Relaxed surfaces of Ni8Ga3LiO16 (Pm)

Miller indices refer to the conventional cell with roughly a = 5.8 Å, b = 5.7 Å, c = 8.2 Å, beta = 90.1°. A slab's termination, or an adsorbate's site, needn't be the most stable one. Unless it was free, the lattice is the bulk crystal's, which may come from another functional.

A (001) slab (12 Ga, 4 Li, 32 Ni and 64 O atoms, net moment 24 μB), relaxed in r2SCAN with the first 58 atoms held:
112
Lattice="8.1252 0 0 0.0184 8.1251 0 0 0 30.2988" pbc="T T F"
Ga 4.011 0.052 11.149
Ga 8.082 4.115 11.149
O 1.028 0.858 11.973
O 3.212 3.036 11.973
O 5.1 4.92 11.973
O 7.283 7.099 11.973
Li 7.134 0.994 12.075
Ni 5.11 3.022 12.08
Li 3.08 5.056 12.075
Ni 1.057 7.084 12.08
O 5.119 1.131 12.192
O 7.001 3.008 12.192
O 1.066 5.194 12.192
O 2.947 7.071 12.192
Ga 2.116 1.951 13.031
Ga 6.187 6.014 13.031
O 3.189 0.875 14.14
Ni 5.132 0.988 14.098
O 7.012 1.116 14.137
O 1.052 3.017 14.101
O 5.122 3.01 14.117
Ni 7.144 2.996 14.098
O 7.261 4.938 14.14
Ni 1.078 5.05 14.098
O 2.958 5.179 14.137
O 1.068 7.073 14.117
Ni 3.091 7.058 14.098
O 5.124 7.08 14.101
Ni 8.117 0.008 15.149
Ni 4.063 4.071 15.149
O 5.082 0.879 16.028
O 7.253 3.045 16.028
O 1.029 4.942 16.028
O 3.2 7.108 16.028
Ni 3.078 0.987 16.144
Ni 7.15 5.049 16.144
Ni 1.059 3.011 16.16
Ni 5.13 7.073 16.16
O 1.084 1.091 16.285
O 2.979 2.981 16.285
O 5.156 5.153 16.285
O 7.05 7.044 16.285
Ga 6.199 1.931 17.11
Ga 2.145 5.993 17.11
O 2.969 1.096 18.149
O 7.041 5.158 18.149
O 7.272 0.855 18.179
Ni 1.04 0.977 18.189
O 1.049 3.02 18.199
Ni 3.092 3.024 18.189
O 5.136 2.996 18.174
O 3.218 4.918 18.179
Ni 5.112 5.04 18.189
O 1.082 7.059 18.174
O 5.121 7.083 18.199
Ni 7.164 7.087 18.189
Ga 4.042 0.021 19.269
Ga 8.113 4.084 19.269
O 1.268 1.265 7.77
O 6.875 6.86 7.77
O 4.955 0.888 7.862
O 7.244 3.172 7.862
O 0.895 4.958 7.897
O 3.184 7.241 7.897
Ni 3.093 1.044 8.028
Ni 7.093 5.034 8.028
Ni 1.024 3.096 8.063
Ni 5.045 7.108 8.063
Ni 0.055 8.089 8.083
O 2.907 2.947 8.198
O 5.19 5.225 8.198
Ga 6.059 2.071 8.806
Ga 2.14 5.999 8.836
O 7.241 0.886 9.641
O 0.961 7.18 9.741
O 3.004 1.144 10.027
O 5.086 3.046 10.036
Ni 3.071 3.054 10.048
O 3.169 4.967 10.006
Ni 5.082 5.061 10.048
O 6.993 5.124 10.027
Ni 1.05 1.089 10.071
O 1.034 3.051 10.083
O 5.09 7.098 10.083
Ni 7.052 7.078 10.071
Li 3.051 5.085 20.002
O 1.097 0.781 20.131
O 7.36 7.03 20.131
O 5.202 1.056 20.243
Ni 5.224 2.908 20.158
O 7.076 2.925 20.243
O 1.148 5.157 20.211
Ni 1.124 7.017 20.171
O 2.984 6.989 20.211
Li 7.215 0.913 20.287
O 3.294 3.03 20.384
O 5.106 4.838 20.384
Ga 2.093 1.855 21.321
Ga 6.284 6.037 21.321
Ni 4.09 4.044 22.008
O 1.217 6.924 22.028
Ni 5.194 0.918 22.211
Ni 7.214 2.933 22.211
O 1.004 3.073 22.221
Ni 1.076 5.015 22.177
Ni 3.126 7.061 22.177
O 5.069 7.128 22.221
O 3.262 0.792 22.308
O 7.01 1.118 22.318
O 7.344 4.865 22.308
O 5.353 2.778 22.422
O 2.876 5.261 22.516

A (001) slab (12 Ga, 4 Li, 32 Ni and 64 O atoms, net moment 24 μB), relaxed in r2SCAN with the first 57 atoms held:
112
Lattice="8.1252 0 0 0.0184 8.1251 0 0 0 30.2988" pbc="T T F"
O 1.268 1.265 6.52
O 6.875 6.86 6.52
O 4.955 0.888 6.612
O 7.244 3.172 6.612
O 0.895 4.958 6.647
O 3.184 7.241 6.647
Ni 3.093 1.044 6.778
Ni 1.024 3.096 6.813
Ni 7.093 5.034 6.778
Ni 5.045 7.108 6.813
Ni 0.055 8.089 6.833
O 2.907 2.947 6.948
O 5.19 5.225 6.948
Ga 6.059 2.071 7.556
Ga 2.14 5.999 7.586
O 7.241 0.886 8.391
O 0.961 7.18 8.491
Ni 1.05 1.089 8.821
O 3.004 1.144 8.777
O 5.086 3.046 8.786
O 1.034 3.051 8.833
Ni 3.071 3.054 8.798
O 3.169 4.967 8.756
Ni 5.082 5.061 8.798
O 6.993 5.124 8.777
O 5.09 7.098 8.833
Ni 7.052 7.078 8.821
Ga 4.011 0.052 9.899
Ga 8.082 4.115 9.899
O 1.028 0.858 10.723
O 3.212 3.036 10.723
O 5.1 4.92 10.723
O 7.283 7.099 10.723
Li 7.134 0.994 10.825
Ni 5.11 3.022 10.83
Li 3.08 5.056 10.825
Ni 1.057 7.084 10.83
O 5.119 1.131 10.942
O 7.001 3.008 10.942
O 1.066 5.194 10.942
O 2.947 7.071 10.942
Ga 2.116 1.951 11.781
Ga 6.187 6.014 11.781
Ni 5.132 0.988 12.848
Ni 7.144 2.996 12.848
Ni 1.078 5.05 12.848
Ni 3.091 7.058 12.848
O 3.189 0.875 12.89
O 7.012 1.116 12.887
O 1.052 3.017 12.851
O 5.122 3.01 12.867
O 7.261 4.938 12.89
O 2.958 5.179 12.887
O 1.068 7.073 12.867
O 5.124 7.08 12.851
Ni 8.117 0.008 13.899
Ni 4.063 4.071 13.899
O 5.079 0.872 14.802
O 7.26 3.049 14.802
O 1.02 4.956 14.79
O 3.185 7.117 14.79
Ni 3.083 0.989 14.895
Ni 1.076 2.998 14.898
O 2.983 2.95 14.941
Ni 7.147 5.045 14.895
O 5.186 5.149 14.941
Ni 5.143 7.056 14.898
O 1.099 1.064 15.021
O 7.077 7.029 15.021
Ga 6.195 1.934 15.881
Ga 2.134 6.005 15.874
O 7.273 0.855 16.943
O 2.986 1.071 16.893
O 1.124 2.993 16.939
O 5.094 3.038 16.916
O 3.208 4.928 16.9
O 7.065 5.141 16.893
O 5.148 7.008 16.939
Ni 1.049 0.975 16.968
Ni 3.098 3.018 16.958
Ni 5.119 5.034 16.958
O 1.083 7.059 17.034
Ni 7.167 7.078 16.968
Ga 0.017 4.06 17.973
Ga 4.083 8.118 17.973
Li 3.059 5.078 18.74
O 1.11 0.77 18.919
Ni 5.235 2.897 18.91
O 7.371 7.017 18.919
Li 7.23 0.898 19.044
O 5.209 1.038 18.967
O 7.094 2.918 18.967
O 1.154 5.134 18.968
Ni 1.14 7.001 18.956
O 3.007 6.983 18.968
O 3.308 3.023 19.157
O 5.113 4.824 19.157
Ga 2.115 1.838 20.094
Ga 6.301 6.014 20.094
Ni 4.102 4.032 20.767
O 1.239 6.902 20.804
Ni 5.212 0.896 20.945
Ni 7.236 2.915 20.945
Ni 1.093 4.994 20.938
Ni 3.147 7.043 20.938
O 1.021 3.055 20.988
O 5.086 7.111 20.988
O 3.287 0.775 21.074
O 7.028 1.1 21.054
O 5.374 2.757 21.132
O 7.361 4.84 21.074
O 2.89 5.247 21.283

A (001) slab with OH added as an adsorbate (12 Ga, 1 H, 4 Li, 32 Ni and 65 O atoms, net moment 25 μB), relaxed in r2SCAN with the first 57 atoms held:
114
Lattice="8.1252 0 0 0.0184 8.1251 0 0 0 30.2988" pbc="T T F"
O 1.268 1.265 6.52
O 6.875 6.86 6.52
O 4.955 0.888 6.612
O 7.244 3.172 6.612
O 0.895 4.958 6.647
O 3.184 7.241 6.647
Ni 3.093 1.044 6.778
Ni 1.024 3.096 6.813
Ni 7.093 5.034 6.778
Ni 5.045 7.108 6.813
Ni 0.055 8.089 6.833
O 2.907 2.947 6.948
O 5.19 5.225 6.948
Ga 6.059 2.071 7.556
Ga 2.14 5.999 7.586
O 7.241 0.886 8.391
O 0.961 7.18 8.491
Ni 1.05 1.089 8.821
O 3.004 1.144 8.777
O 5.086 3.046 8.786
O 1.034 3.051 8.833
Ni 3.071 3.054 8.798
O 3.169 4.967 8.756
Ni 5.082 5.061 8.798
O 6.993 5.124 8.777
O 5.09 7.098 8.833
Ni 7.052 7.078 8.821
Ga 4.011 0.052 9.899
Ga 8.082 4.115 9.899
O 1.028 0.858 10.723
O 3.212 3.036 10.723
O 5.1 4.92 10.723
O 7.283 7.099 10.723
Li 7.134 0.994 10.825
Ni 5.11 3.022 10.83
Li 3.08 5.056 10.825
Ni 1.057 7.084 10.83
O 5.119 1.131 10.942
O 7.001 3.008 10.942
O 1.066 5.194 10.942
O 2.947 7.071 10.942
Ga 2.116 1.951 11.781
Ga 6.187 6.014 11.781
Ni 5.132 0.988 12.848
Ni 7.144 2.996 12.848
Ni 1.078 5.05 12.848
Ni 3.091 7.058 12.848
O 3.189 0.875 12.89
O 7.012 1.116 12.887
O 1.052 3.017 12.851
O 5.122 3.01 12.867
O 7.261 4.938 12.89
O 2.958 5.179 12.887
O 1.068 7.073 12.867
O 5.124 7.08 12.851
Ni 8.117 0.008 13.899
Ni 4.063 4.071 13.899
O 5.069 0.869 14.792
O 7.241 3.045 14.824
O 1.016 4.951 14.791
O 3.184 7.102 14.804
Ni 3.075 0.981 14.891
O 2.984 2.948 14.923
Ni 1.07 2.993 14.892
Ni 7.146 5.042 14.894
Ni 5.141 7.054 14.902
O 1.099 1.064 15.014
O 5.18 5.139 14.978
O 7.079 7.029 15.025
Ga 6.171 1.924 15.891
Ga 2.132 5.988 15.886
O 7.258 0.853 16.945
O 3.009 1.124 16.896
O 1.191 3.006 16.942
Ni 3.109 3.027 16.904
O 5.029 3.007 16.936
O 3.188 4.887 16.927
O 7.102 5.147 16.878
O 5.154 7.038 16.931
Ni 1.052 0.983 16.975
Ni 5.132 5.041 16.979
O 1.101 7.069 17.035
Ni 7.174 7.08 16.965
Ga 4.072 0.012 17.964
Ga 0.045 4.069 17.966
Li 3.112 5.034 18.827
O 1.135 0.778 18.943
Ni 5.22 2.929 18.944
O 7.132 2.916 18.938
O 3.021 6.979 18.946
O 7.38 7.018 18.909
Li 7.235 0.908 19.031
O 5.19 1.07 18.964
O 5.164 4.833 19.01
O 1.172 5.139 18.966
Ni 1.154 7.003 18.952
O 3.321 3.118 19.465
Ga 6.286 5.972 20.046
Ga 2.11 1.825 20.167
O 1.257 6.883 20.793
Ni 5.215 0.855 20.933
O 5.39 2.714 20.925
Ni 7.239 2.907 20.936
Ni 1.082 4.961 20.924
Ni 3.168 6.999 20.912
O 7.362 4.825 21.042
O 5.09 7.077 20.965
O 3.293 0.715 21.095
O 7.032 1.084 21.052
O 0.992 3.036 21.054
Ni 4.062 3.911 21.126
O 2.856 5.212 21.286
O 4.539 4.154 22.784
H 3.978 4.856 23.143
